Relaxed structures: C2/m As2Te3(201) on Pm-3m CsAu(110)

3 cells of As2Te3(201) on 6 of CsAu(110), with [010] along [1-10]; the film is strained by −1.3% and −2.0% in the plane and +1.9% along its normal. The learned potential PET-MAD placed the film on the substrate, for up to three pairs of terminations. DFT then relaxed up to 6 Å on each side of the interface, with the rest of the substrate held and the rest of the film rigid, and the same atoms of each slab alone.

The interface (48 As, 48 Au, 48 Cs and 72 Te atoms), relaxed in r2SCAN+rVV10:
216
Lattice="0 11.907 0 -12.6293 -5.9535 0 0 0 60.48" pbc="T T F"
Cs -12.627 -2.976 7.674
Cs -8.417 -2.975 7.674
Cs -12.627 2.978 7.674
Cs -8.417 2.978 7.674
Cs -4.208 2.978 7.674
Cs -4.208 8.931 7.674
Au -10.528 0.001 7.856
Au -6.318 0.001 7.856
Au -2.108 0.001 7.856
Au -10.528 5.955 7.856
Au -6.318 5.955 7.856
Au -2.108 5.955 7.856
Au -10.528 -2.975 10.633
Au -6.319 -2.975 10.633
Au -10.528 2.978 10.633
Au -6.319 2.978 10.633
Au -2.109 2.978 10.633
Au -2.109 8.932 10.633
Cs -8.42 0.001 10.728
Cs -4.211 0.001 10.728
Cs -0.001 0.001 10.728
Cs -8.42 5.955 10.728
Cs -4.211 5.955 10.728
Cs -0.001 5.955 10.728
Cs -8.419 -2.977 13.65
Au -10.524 0 13.65
Au -6.315 0 13.65
Au -2.105 0 13.65
Cs -8.419 2.977 13.65
Cs -4.21 2.977 13.65
Cs 0 2.977 13.65
Au -10.524 5.953 13.65
Au -6.315 5.954 13.65
Au -2.105 5.953 13.65
Cs -4.21 8.93 13.65
Cs 0 8.93 13.65
Au -10.524 -2.977 16.627
Au -6.315 -2.977 16.627
Cs -8.419 0 16.627
Cs -4.21 0 16.627
Cs 0 0 16.627
Au -10.524 2.977 16.627
Au -6.315 2.977 16.627
Au -2.105 2.977 16.627
Cs -8.419 5.954 16.627
Cs -4.21 5.954 16.627
Cs 0 5.954 16.627
Au -2.105 8.93 16.627
Cs -8.419 -2.977 19.603
Au -10.524 0 19.603
Au -6.315 0 19.603
Au -2.105 0 19.603
Cs -8.419 2.977 19.603
Cs -4.21 2.977 19.603
Cs 0 2.977 19.603
Au -10.524 5.953 19.603
Au -6.315 5.954 19.603
Au -2.105 5.953 19.603
Cs -4.21 8.93 19.603
Cs 0 8.93 19.603
Au -10.524 -2.977 22.58
Au -6.315 -2.977 22.58
Cs -8.419 0 22.58
Cs -4.21 0 22.58
Cs 0 0 22.58
Au -10.524 2.977 22.58
Au -6.315 2.977 22.58
Au -2.105 2.977 22.58
Cs -8.419 5.954 22.58
Cs -4.21 5.954 22.58
Cs 0 5.954 22.58
Au -2.105 8.93 22.58
Au -10.414 0.002 25.537
Au -2.23 0.004 25.455
Cs -0.029 2.988 25.47
Au -2.199 5.958 25.526
Cs -0.027 8.927 25.472
Cs -8.351 -2.971 25.578
Cs -8.348 2.976 25.575
Cs -4.231 2.984 25.636
Au -10.455 5.955 25.6
Au -6.27 5.956 25.583
Cs -4.232 8.931 25.63
Au -6.287 0.003 25.67
Cs -12.606 0.015 28.242
Cs -0.183 0.002 28.209
Au -10.603 -3.105 28.355
Au -10.584 3.126 28.354
Cs -4.137 0.012 28.645
Cs -8.281 5.97 28.584
Cs -4.229 5.957 28.632
Cs -8.393 0.005 28.71
Au -2.022 3.074 28.663
Au -2.045 8.85 28.652
Au -6.233 -2.916 28.772
Au -6.249 2.934 28.781
Te -10.949 -2.025 31.056
Te -10.947 2.053 31.058
Te -10.948 5.967 31.241
Te -1.877 1.976 31.514
Te -1.875 9.943 31.52
Te -1.857 5.963 31.636
Te -5.466 3.981 32.305
Te -5.466 7.94 32.306
Te -5.449 0.006 32.386
As -8.889 -1.96 32.662
As -8.887 1.995 32.663
As -8.842 5.97 32.736
As -12.043 0.015 32.884
As -12.133 -3.963 32.964
As -12.134 3.989 32.967
As -2.61 0.012 33.406
As -2.622 3.983 33.464
As -2.625 7.949 33.465
As -5.857 5.962 34.11
As -5.864 -2 34.162
As -5.867 2.018 34.16
Te -9.531 -3.92 34.379
Te -9.528 0.019 34.396
Te -9.528 3.958 34.381
Te -0.243 0.016 34.801
Te -0.244 4.001 34.805
Te -0.246 7.937 34.806
Te -3.528 5.957 35.34
Te -3.562 1.996 35.41
Te -3.56 9.917 35.416
Te -6.726 0.008 36.825
Te -6.726 3.977 36.825
Te -6.726 7.946 36.825
Te -10.051 -1.951 37.474
Te -10.051 2.018 37.474
Te -10.051 5.987 37.474
As -4.395 0.014 38.041
As -4.395 3.983 38.041
As -4.395 7.952 38.041
Te -0.914 2.058 38.237
Te -0.914 6.027 38.237
Te -0.914 9.996 38.237
As -7.624 -1.948 38.762
As -7.624 2.021 38.762
As -7.624 5.99 38.762
As -10.741 -3.953 39.349
As -10.741 0.016 39.349
As -10.741 3.985 39.349
Te -4.82 -2.007 39.857
Te -4.82 1.962 39.857
Te -4.82 5.93 39.857
As -1.353 0.043 40.041
As -1.353 4.012 40.041
As -1.353 7.981 40.041
Te -8.322 0.013 40.638
Te -8.322 3.982 40.638
Te -8.322 7.951 40.638
Te -11.666 -1.954 41.288
Te -11.666 2.015 41.288
Te -11.666 5.984 41.288
Te -2.191 1.992 42.613
Te -2.191 5.962 42.613
Te -2.191 9.93 42.613
Te -5.515 0.033 43.262
Te -5.515 4.002 43.262
Te -5.515 7.971 43.262
As -12.489 -3.955 43.83
As -12.489 0.014 43.83
As -12.489 3.983 43.83
Te -9.008 -1.911 44.025
Te -9.008 2.058 44.025
Te -9.008 6.027 44.025
As -3.088 0.037 44.55
As -3.088 4.006 44.55
As -3.088 7.975 44.55
As -6.206 -1.969 45.138
As -6.206 2 45.138
As -6.206 5.969 45.138
Te -0.284 -0.023 45.645
Te -0.284 3.946 45.645
Te -0.284 7.915 45.645
As -9.447 -3.926 45.829
As -9.447 0.043 45.829
As -9.447 4.012 45.829
Te -3.787 1.998 46.426
Te -3.787 5.967 46.426
Te -3.787 9.936 46.426
Te -7.13 0.031 47.077
Te -7.13 3.999 47.077
Te -7.13 7.969 47.077
Te -10.27 -1.947 48.443
Te -10.27 2.022 48.443
Te -10.27 5.991 48.443
Te -0.978 2.012 49.037
Te -0.978 5.981 49.037
Te -0.978 9.95 49.037
As -7.972 -1.954 49.719
Te -4.492 0.026 49.693
As -7.972 2.015 49.719
Te -4.492 3.995 49.693
As -7.972 5.984 49.719
Te -4.492 7.963 49.693
As -11.239 -3.937 50.351
As -11.239 0.032 50.351
As -11.239 4.001 50.351
As -1.721 0.028 50.944
As -1.721 3.997 50.944
As -1.721 7.966 50.944
As -4.95 -1.961 51.443
As -4.95 2.008 51.443
As -4.95 5.977 51.443
Te -8.36 -3.937 51.521
Te -8.36 0.031 51.521
Te -8.36 4 51.521
Te -11.958 -1.95 52.245
Te -11.958 2.019 52.245
Te -11.958 5.988 52.245
Te -2.726 2.008 52.798
Te -2.726 5.977 52.798
Te -2.726 9.946 52.798

The strained slab of C2/m As2Te3(201) alone (48 As and 72 Te atoms), relaxed in r2SCAN+rVV10:
120
Lattice="0 11.907 0 -12.6293 -5.9535 0 0 0 35.84" pbc="T T F"
Te -11.081 -1.977 7.004
Te -11.081 1.991 7.005
Te -11.081 5.961 7.004
Te -1.935 1.984 7.612
Te -1.936 5.953 7.611
Te -1.936 9.922 7.612
As -8.919 -1.976 8.426
Te -5.426 -0.001 8.434
As -8.919 1.993 8.426
Te -5.426 3.968 8.434
As -8.92 5.962 8.426
Te -5.426 7.936 8.434
As -12.126 -3.962 8.838
As -12.128 0.007 8.838
As -12.127 3.975 8.838
As -2.611 0.005 9.483
As -2.611 3.975 9.483
As -2.611 7.943 9.483
Te -9.478 -3.959 10.166
As -5.842 -1.983 10.229
Te -9.479 0.01 10.166
As -5.843 1.987 10.229
Te -9.479 3.979 10.166
As -5.843 5.955 10.229
Te -0.175 0.009 10.747
Te -0.175 3.978 10.747
Te -0.175 7.947 10.747
Te -3.508 1.982 11.445
Te -3.508 5.951 11.445
Te -3.507 9.92 11.445
Te -6.712 0.001 12.799
Te -6.712 3.97 12.799
Te -6.712 7.939 12.799
Te -10.036 -1.958 13.448
Te -10.036 2.011 13.448
Te -10.036 5.98 13.448
As -4.38 0.007 14.016
As -4.38 3.976 14.016
As -4.38 7.945 14.016
Te -0.899 2.051 14.211
Te -0.899 6.02 14.211
Te -0.899 9.989 14.211
As -7.609 -1.955 14.736
As -7.609 2.014 14.736
As -7.609 5.983 14.736
As -10.727 -3.96 15.323
As -10.727 0.009 15.323
As -10.727 3.978 15.323
Te -4.805 -2.015 15.831
Te -4.805 1.954 15.831
Te -4.805 5.923 15.831
As -1.338 0.036 16.015
As -1.338 4.005 16.015
As -1.338 7.974 16.015
Te -8.307 0.006 16.612
Te -8.307 3.975 16.612
Te -8.307 7.944 16.612
Te -11.651 -1.961 17.262
Te -11.651 2.008 17.262
Te -11.651 5.977 17.262
Te -2.176 1.985 18.587
Te -2.176 5.954 18.587
Te -2.176 9.923 18.587
Te -5.501 0.026 19.236
Te -5.501 3.995 19.236
Te -5.501 7.964 19.236
As -12.474 -3.962 19.804
As -12.474 0.007 19.804
As -12.474 3.976 19.804
Te -8.993 -1.918 19.999
Te -8.993 2.051 19.999
Te -8.993 6.02 19.999
As -3.074 0.03 20.525
As -3.074 3.999 20.525
As -3.074 7.968 20.525
As -6.191 -1.976 21.112
As -6.191 1.993 21.112
As -6.191 5.962 21.112
Te -0.27 -0.03 21.619
Te -0.27 3.939 21.619
Te -0.27 7.908 21.619
As -9.432 -3.933 21.803
As -9.432 0.036 21.803
As -9.432 4.005 21.803
Te -3.772 1.991 22.401
Te -3.772 5.96 22.401
Te -3.772 9.929 22.401
Te -7.116 0.023 23.051
Te -7.116 3.992 23.051
Te -7.116 7.961 23.051
Te -10.255 -1.955 24.417
Te -10.255 2.014 24.417
Te -10.255 5.984 24.417
Te -0.963 2.005 25.011
Te -0.963 5.974 25.011
Te -0.963 9.943 25.011
As -7.957 -1.961 25.693
Te -4.478 0.018 25.667
As -7.957 2.008 25.693
Te -4.478 3.987 25.667
As -7.957 5.977 25.693
Te -4.478 7.956 25.667
As -11.225 -3.944 26.325
As -11.225 0.025 26.325
As -11.225 3.994 26.325
As -1.707 0.021 26.918
As -1.707 3.99 26.918
As -1.707 7.959 26.918
As -4.936 -1.968 27.417
As -4.936 2.001 27.417
As -4.936 5.97 27.417
Te -8.346 0.024 27.495
Te -8.346 3.993 27.495
Te -8.346 7.962 27.495
Te -11.944 -1.957 28.219
Te -11.944 2.012 28.219
Te -11.944 5.981 28.219
Te -2.711 2.001 28.772
Te -2.711 5.97 28.772
Te -2.711 9.938 28.772
